Relaxed structures: Al0.375Ga0.625N/Al0.625Ga0.375N on AlN(10−10)

Each layer is strained to the substrate's lattice, and an alloy is one quasirandom cell.

Bulk Al0.375Ga0.625N, strained in its (10-10) plane (6 Al, 10 Ga and 16 N atoms), relaxed in r2SCAN+rVV10:
32
Lattice="9.94 0 0 0 6.204 0 0 -3.102 5.5341" pbc="T T T"
N 0.615 1.515 0.925
Ga 3.694 1.544 0.92
Al 8.686 1.549 0.92
N 5.612 1.553 0.912
N 0.604 4.69 0.921
Ga 3.707 4.658 0.916
N 5.635 4.654 0.867
Al 8.674 4.655 0.912
Al 1.212 -0.002 1.844
N 8.125 0 1.819
Ga 6.226 3.106 1.849
N 3.088 -0.005 1.901
Ga 6.204 -0.001 1.857
Ga 1.189 3.105 1.854
N 3.111 3.104 1.862
N 8.162 3.102 1.858
N 0.655 0.001 3.631
Al 3.704 0.001 3.679
N 5.584 0.035 3.692
Ga 8.678 0.005 3.681
N 0.581 3.099 3.681
Ga 3.721 3.098 3.683
N 5.648 3.07 3.69
Al 8.659 3.097 3.69
Ga 1.212 -1.553 4.618
N 8.133 -1.579 4.65
N 3.142 -1.522 4.605
Ga 6.204 -1.543 4.619
N 3.137 1.518 4.608
Al 6.204 1.546 4.614
Ga 1.214 1.553 4.62
N 8.077 1.579 4.647

A superlattice of the two layers (32 Al, 32 Ga and 64 N atoms), relaxed in r2SCAN:
128
Lattice="9.94 0 0 0 6.204 0 0 0 21.9992" pbc="T T T"
N 0.629 1.51 0.881
Ga 3.689 1.541 0.922
N 5.615 1.552 0.903
Al 8.701 1.55 0.923
N 0.629 4.694 0.883
Ga 3.69 4.663 0.925
N 5.617 4.653 0.914
Al 8.701 4.653 0.925
Al 1.216 0.001 1.83
N 8.132 0 1.814
Ga 1.194 3.101 1.834
N 3.089 0.001 1.918
Ga 6.206 0.005 1.866
N 3.114 3.102 1.87
Ga 6.229 3.099 1.856
N 8.17 3.101 1.859
N 0.657 0.002 3.622
Al 3.707 0.003 3.69
N 5.588 0.038 3.701
Ga 8.681 0.006 3.679
N 0.586 3.099 3.669
Ga 3.723 3.098 3.689
N 5.652 3.066 3.697
Al 8.665 3.096 3.691
N 3.139 1.519 4.619
Al 6.207 1.546 4.623
Ga 1.217 1.552 4.615
N 8.08 1.579 4.643
N 8.137 4.625 4.644
Ga 1.216 4.651 4.611
N 3.146 4.684 4.613
Ga 6.207 4.66 4.622
N 5.638 1.55 6.408
Al 8.679 1.553 6.438
Al 8.691 4.651 6.445
N 0.608 1.588 6.455
Ga 3.71 1.556 6.461
N 0.619 4.617 6.458
Ga 3.696 4.648 6.464
N 5.616 4.655 6.451
N 8.131 3.103 7.338
Ga 1.192 0.002 7.393
N 3.112 0.003 7.41
Ga 6.23 0.003 7.39
N 8.169 0 7.378
Al 1.216 3.1 7.378
N 3.088 3.098 7.443
Ga 6.209 3.1 7.395
N 0.663 3.103 9.172
Al 3.705 3.104 9.222
N 5.581 3.136 9.226
Ga 8.682 3.108 9.196
N 0.593 6.201 9.234
Ga 3.719 6.202 9.232
N 5.643 6.172 9.228
Al 8.667 6.198 9.204
N 8.111 1.522 10.129
N 8.055 4.683 10.126
Ga 1.235 1.554 10.164
N 3.171 1.586 10.176
Ga 6.183 1.559 10.165
Ga 1.237 4.649 10.166
N 3.165 4.617 10.177
Al 6.181 4.647 10.156
Ga 8.678 1.549 11.979
N 0.672 1.554 12.022
Al 3.705 1.555 11.975
N 5.586 1.551 12.014
N 0.661 4.65 12.018
Al 3.715 4.649 11.968
N 5.605 4.652 11.959
Ga 8.667 4.655 11.969
N 3.107 3.106 12.85
N 3.108 6.2 12.839
N 8.052 0 12.942
Al 1.231 3.104 12.911
Al 6.179 3.108 12.879
N 8.053 3.103 12.936
Al 1.231 6.201 12.906
Al 6.18 6.198 12.878
N 0.644 -0.001 14.704
Al 8.697 -0.001 14.703
N 0.641 3.102 14.706
Ga 3.689 3.103 14.703
N 5.615 3.105 14.66
Al 8.696 3.102 14.701
Ga 3.688 6.203 14.698
N 5.613 6.2 14.659
Al 1.205 1.551 15.627
Ga 6.205 1.55 15.623
N 8.146 1.551 15.599
Al 1.204 4.652 15.628
Ga 6.206 4.653 15.629
N 8.147 4.653 15.601
N 3.08 1.55 15.664
N 3.079 4.653 15.665
N 0.685 1.552 17.442
Al 3.694 1.551 17.435
N 0.685 4.652 17.443
Al 3.693 4.653 17.436
N 5.583 1.551 17.466
Ga 8.689 1.551 17.46
N 5.583 4.653 17.469
Ga 8.69 4.653 17.461
N 3.108 0 18.312
Al 6.177 0 18.347
N 3.108 3.102 18.315
Al 6.177 3.102 18.348
Al 1.232 0 18.354
N 8.053 0 18.418
Al 1.232 3.102 18.358
N 8.053 3.102 18.418
N 0.635 0 20.144
N 5.619 3.103 20.13
N 5.62 6.203 20.13
Ga 3.69 0 20.16
Al 8.696 0 20.187
N 0.637 3.102 20.155
Ga 3.689 3.102 20.166
Al 8.697 3.102 20.186
Al 1.181 1.546 21.077
N 3.053 1.548 21.101
Ga 6.229 1.551 21.083
N 8.171 1.553 21.112
Al 1.182 4.658 21.078
N 3.054 4.656 21.103
Ga 6.229 4.653 21.087
N 8.17 4.651 21.113
